Relaxed crystal structures

Hf2Co12P7 (P-6), relaxed in r2SCAN:
{"group": "P-6", "cell": {"a": 8.827, "c": 3.527}, "sites": [["Hf", "1a", 0, 0, 0], ["Hf", "1d", "1/3", "2/3", 0.5], ["Co", "3j", 0.1039, 0.3968, 0], ["Co", "3j", 0.3915, 0.2137, 0], ["Co", "3k", 0.0508, 0.7712, 0.5], ["Co", "3k", 0.5338, 0.099, 0.5], ["P", "1e", "2/3", "1/3", 0], ["P", "3j", 0.0785, 0.6278, 0], ["P", "3k", 0.2576, 0.0421, 0.5]]}

MnRuSn4 (I422), relaxed in r2SCAN:
{"group": "I422", "cell": {"a": 6.643, "c": 5.449}, "sites": [["Mn", "2a", 0, 0, 0], ["Ru", "2b", 0, 0, 0.5], ["Sn", "8j", 0.1598, 0.6598, 0.25]]}

Ti2Mn4Al3 (P-3m1), relaxed in r2SCAN:
{"group": "P-3m1", "cell": {"a": 4.299, "c": 7.984}, "sites": [["Ti", "2d", "1/3", "2/3", 0.2175], ["Mn", "2c", 0, 0, 0.3357], ["Mn", "2d", "1/3", "2/3", 0.8904], ["Al", "1a", 0, 0, 0], ["Al", "2d", "1/3", "2/3", 0.5704]]}

Ti2Mn4Al3 (P-3m1), no spin, relaxed in r2SCAN:
{"group": "P-3m1", "cell": {"a": 4.205, "c": 7.545}, "sites": [["Ti", "2d", "1/3", "2/3", 0.2106], ["Mn", "2c", 0, 0, 0.3543], ["Mn", "2d", "1/3", "2/3", 0.8927], ["Al", "1a", 0, 0, 0], ["Al", "2d", "1/3", "2/3", 0.5716]]}

Sc2Mg (Cmcm), relaxed in r2SCAN:
{"group": "Cmcm", "cell": {"a": 3.344, "b": 16.44, "c": 5.23}, "sites": [["Sc", "4c", 0, 0.1032, 0.25], ["Sc", "4c", 0, 0.7745, 0.25], ["Mg", "4c", 0, 0.4382, 0.25]]}

Gd3Ag4Cd2 (Amm2), relaxed in r2SCAN:
{"group": "Amm2", "cell": {"a": 3.983, "b": 13.354, "c": 7.797}, "sites": [["Gd", "2a", 0, 0, 0], ["Gd", "4d", 0, 0.1996, 0.3795], ["Ag", "2a", 0, 0, 0.5814], ["Ag", "2b", 0.5, 0, 0.3196], ["Ag", "4e", 0.5, 0.169, 0.0839], ["Cd", "4e", 0.5, 0.1266, 0.7151]]}

Gd3Ag4Cd2 (I4/mmm), relaxed in r2SCAN:
{"group": "I4/mmm", "cell": {"a": 3.714, "c": 29.498}, "sites": [["Gd", "2a", 0, 0, 0], ["Gd", "4e", 0, 0, 0.3306], ["Cd", "4e", 0, 0, 0.1074], ["Ag", "4e", 0, 0, 0.2275], ["Ag", "4e", 0, 0, 0.4414]]}
